Relaxed surfaces of MgAu2 (I4/mmm)

Miller indices refer to the conventional cell with roughly a = 3.4 Å, c = 8.8 Å. A slab's termination, or an adsorbate's site, needn't be the most stable one. Unless it was free, the lattice is the bulk crystal's, which may come from another functional.

A (110) slab (8 Au and 4 Mg atoms), relaxed in r2SCAN:
12
Lattice="4.8765 0 0 -2.4383 4.4354 0 0 0 21.6348" pbc="T T F"
Mg 0 0 7.161
Au 2.438 1.426 7.167
Au 0 3.009 7.167
Mg 2.438 0 9.579
Au 0 1.414 9.629
Au 2.438 3.021 9.629
Au 2.438 1.414 12.006
Au 0 3.021 12.006
Mg 0 0 12.056
Mg 2.438 0 14.473
Au 0 1.426 14.468
Au 2.438 3.009 14.468

A (110) slab with H added as an adsorbate (24 Au, 1 H and 12 Mg atoms), relaxed in r2SCAN with the first 18 atoms held:
37
Lattice="-7.3148 4.4354 0 -7.3148 -4.4354 0 0 0 21.6348" pbc="T T F"
Au -12.191 -1.426 5.917
Au -7.315 -1.426 5.917
Au -2.438 -1.426 5.917
Mg -9.753 0 5.911
Mg -4.877 0 5.911
Mg 0 0 5.911
Au -12.191 1.426 5.917
Au -7.315 1.426 5.917
Au -2.438 1.426 5.917
Mg -12.191 0 8.329
Mg -7.315 0 8.329
Mg -2.438 0 8.329
Au -7.315 -3.021 8.379
Au -9.753 -1.414 8.379
Au -4.877 -1.414 8.379
Au -9.753 1.414 8.379
Au -4.877 1.414 8.379
Au -7.315 3.021 8.379
Au -12.191 -1.416 10.775
Au -7.302 -1.414 10.766
Au -2.451 -1.414 10.766
Mg -9.746 0 10.783
Mg -4.877 0 10.765
Mg -0.007 0 10.783
Au -12.191 1.416 10.775
Au -7.302 1.414 10.766
Au -2.451 1.414 10.766
Au -7.332 -3.024 13.227
Au -4.877 -1.538 13.224
Au -9.736 -1.411 13.227
Mg -12.191 0 13.223
Mg -7.318 0 13.19
Mg -2.435 0 13.19
Au -9.736 1.411 13.227
Au -4.877 1.538 13.224
Au -7.332 3.024 13.227
H -4.877 0 14.151

A (110) slab with H added as an adsorbate (24 Au, 1 H and 12 Mg atoms), relaxed in r2SCAN with the first 18 atoms held:
37
Lattice="-7.3148 4.4354 0 -7.3148 -4.4354 0 0 0 21.6348" pbc="T T F"
Au -12.191 -1.426 5.917
Au -7.315 -1.426 5.917
Au -2.438 -1.426 5.917
Mg -9.753 0 5.911
Mg -4.877 0 5.911
Mg 0 0 5.911
Au -12.191 1.426 5.917
Au -7.315 1.426 5.917
Au -2.438 1.426 5.917
Mg -12.191 0 8.329
Mg -7.315 0 8.329
Mg -2.438 0 8.329
Au -7.315 -3.021 8.379
Au -9.753 -1.414 8.379
Au -4.877 -1.414 8.379
Au -9.753 1.414 8.379
Au -4.877 1.414 8.379
Au -7.315 3.021 8.379
Au -7.317 -1.432 10.748
Au -2.436 -1.432 10.748
Au -7.275 1.398 10.728
Au -2.478 1.398 10.728
Mg -7.319 -4.428 10.769
Au -12.191 -1.38 10.812
Mg -4.877 -0.078 10.829
Mg -9.749 0.008 10.769
Au -12.191 1.441 10.777
Au -7.428 -3.009 13.159
Au -9.832 -1.412 13.188
Mg -7.31 -0.05 13.173
Mg -2.443 -0.05 13.173
Au -4.877 1.327 13.159
Au -9.64 1.427 13.159
Au -7.236 3.023 13.188
Mg -12.191 0.053 13.272
Au -4.877 -1.402 13.587
H -4.877 -2.786 14.536

A (110) slab with H added as an adsorbate (24 Au, 1 H and 12 Mg atoms), relaxed in r2SCAN with the first 18 atoms held:
37
Lattice="-7.3148 4.4354 0 -7.3148 -4.4354 0 0 0 21.6348" pbc="T T F"
Au -12.191 -1.426 5.917
Au -7.315 -1.426 5.917
Au -2.438 -1.426 5.917
Mg -9.753 0 5.911
Mg -4.877 0 5.911
Mg 0 0 5.911
Au -12.191 1.426 5.917
Au -7.315 1.426 5.917
Au -2.438 1.426 5.917
Mg -12.191 0 8.329
Mg -7.315 0 8.329
Mg -2.438 0 8.329
Au -7.315 -3.021 8.379
Au -9.753 -1.414 8.379
Au -4.877 -1.414 8.379
Au -9.753 1.414 8.379
Au -4.877 1.414 8.379
Au -7.315 3.021 8.379
Au -5.051 -3.021 10.761
Au -7.511 -1.415 10.755
Au -2.629 -1.418 10.778
Mg -9.939 0.001 10.764
Mg -5.071 -0.001 10.77
Mg -0.181 0 10.769
Au -7.51 1.415 10.755
Au -2.629 1.417 10.778
Au -5.051 3.021 10.76
Au -7.598 -3.02 13.206
Au -10.023 -1.528 13.235
Au -5.178 -1.417 13.206
Mg -12.497 -0.001 13.18
Mg -7.58 0 13.174
Mg -2.721 0 13.222
Au -5.179 1.417 13.204
Au -10.024 1.528 13.24
Au -7.599 3.019 13.205
H -10.435 -0.002 14.114

A (110) slab with CO added as an adsorbate (24 Au, 1 C, 12 Mg and 1 O atoms), relaxed in r2SCAN with the first 18 atoms held:
38
Lattice="-7.3148 4.4354 0 -7.3148 -4.4354 0 0 0 21.6348" pbc="T T F"
Au -12.191 -1.426 5.917
Au -7.315 -1.426 5.917
Au -2.438 -1.426 5.917
Mg -9.753 0 5.911
Mg -4.877 0 5.911
Mg 0 0 5.911
Au -12.191 1.426 5.917
Au -7.315 1.426 5.917
Au -2.438 1.426 5.917
Mg -12.191 0 8.329
Mg -7.315 0 8.329
Mg -2.438 0 8.329
Au -7.315 -3.021 8.379
Au -9.753 -1.414 8.379
Au -4.877 -1.414 8.379
Au -9.753 1.414 8.379
Au -4.877 1.414 8.379
Au -7.315 3.021 8.379
Au -7.286 -1.41 10.742
Au -2.413 -1.411 10.742
Au -7.286 1.414 10.744
Au -2.412 1.414 10.743
Au -12.164 -1.409 10.788
Mg -14.599 0.001 10.776
Mg -9.732 0.002 10.775
Mg -4.85 0.002 10.781
Au -12.166 1.413 10.792
Au -7.302 -2.998 13.201
Au -9.718 -1.432 13.202
Au -4.852 -1.416 13.225
Mg -12.166 0.001 13.243
Mg -7.286 0.002 13.194
Mg -2.419 0.003 13.194
Au -9.716 1.438 13.2
Au -4.852 1.422 13.225
Au -7.301 3.004 13.204
C -12.174 0.036 15.52
O -12.183 0.058 16.649

A (110) slab with CO added as an adsorbate (24 Au, 1 C, 12 Mg and 1 O atoms), relaxed in r2SCAN with the first 18 atoms held:
38
Lattice="-7.3148 4.4354 0 -7.3148 -4.4354 0 0 0 21.6348" pbc="T T F"
Au -12.191 -1.426 5.917
Au -7.315 -1.426 5.917
Au -2.438 -1.426 5.917
Mg -9.753 0 5.911
Mg -4.877 0 5.911
Mg 0 0 5.911
Au -12.191 1.426 5.917
Au -7.315 1.426 5.917
Au -2.438 1.426 5.917
Mg -12.191 0 8.329
Mg -7.315 0 8.329
Mg -2.438 0 8.329
Au -7.315 -3.021 8.379
Au -9.753 -1.414 8.379
Au -4.877 -1.414 8.379
Au -9.753 1.414 8.379
Au -4.877 1.414 8.379
Au -7.315 3.021 8.379
Au -12.151 -1.389 10.728
Au -7.313 -1.409 10.73
Au -7.244 1.41 10.729
Au -2.407 1.389 10.729
Au -2.411 -1.454 10.822
Mg -14.594 -0.001 10.764
Mg -9.717 0.045 10.804
Mg -4.841 -0.045 10.806
Au -12.147 1.455 10.826
Au -7.246 -3.012 13.16
Au -9.719 -1.449 13.153
Mg -12.181 -0.066 13.178
Mg -7.284 0.001 13.17
Mg -2.386 0.064 13.178
Au -4.845 1.45 13.154
Au -7.319 3.013 13.162
Au -4.935 -1.351 13.436
Au -9.631 1.356 13.431
C -10.95 2.206 14.929
O -10.951 2.196 16.088

A (110) slab with CO added as an adsorbate (24 Au, 1 C, 12 Mg and 1 O atoms), relaxed in r2SCAN with the first 18 atoms held:
38
Lattice="-7.3148 4.4354 0 -7.3148 -4.4354 0 0 0 21.6348" pbc="T T F"
Au -12.191 -1.426 5.917
Au -7.315 -1.426 5.917
Au -2.438 -1.426 5.917
Mg -9.753 0 5.911
Mg -4.877 0 5.911
Mg 0 0 5.911
Au -12.191 1.426 5.917
Au -7.315 1.426 5.917
Au -2.438 1.426 5.917
Mg -12.191 0 8.329
Mg -7.315 0 8.329
Mg -2.438 0 8.329
Au -7.315 -3.021 8.379
Au -9.753 -1.414 8.379
Au -4.877 -1.414 8.379
Au -9.753 1.414 8.379
Au -4.877 1.414 8.379
Au -7.315 3.021 8.379
Au -12.153 -1.387 10.732
Au -7.277 -1.408 10.743
Au -2.397 -1.409 10.744
Au -7.254 1.418 10.735
Au -2.422 1.417 10.737
Mg -14.591 0.003 10.756
Mg -9.716 0.003 10.757
Mg -4.838 -0.036 10.843
Au -12.154 1.46 10.882
Au -7.326 -3.028 13.138
Au -9.683 1.405 13.14
Au -9.729 -1.426 13.196
Mg -12.165 -0.071 13.203
Mg -7.281 0.012 13.161
Mg -2.417 0.014 13.162
Au -4.85 1.44 13.203
Au -7.286 3.01 13.195
Au -4.847 -1.398 13.384
C -4.824 -2.089 15.329
O -4.794 -2.044 16.469
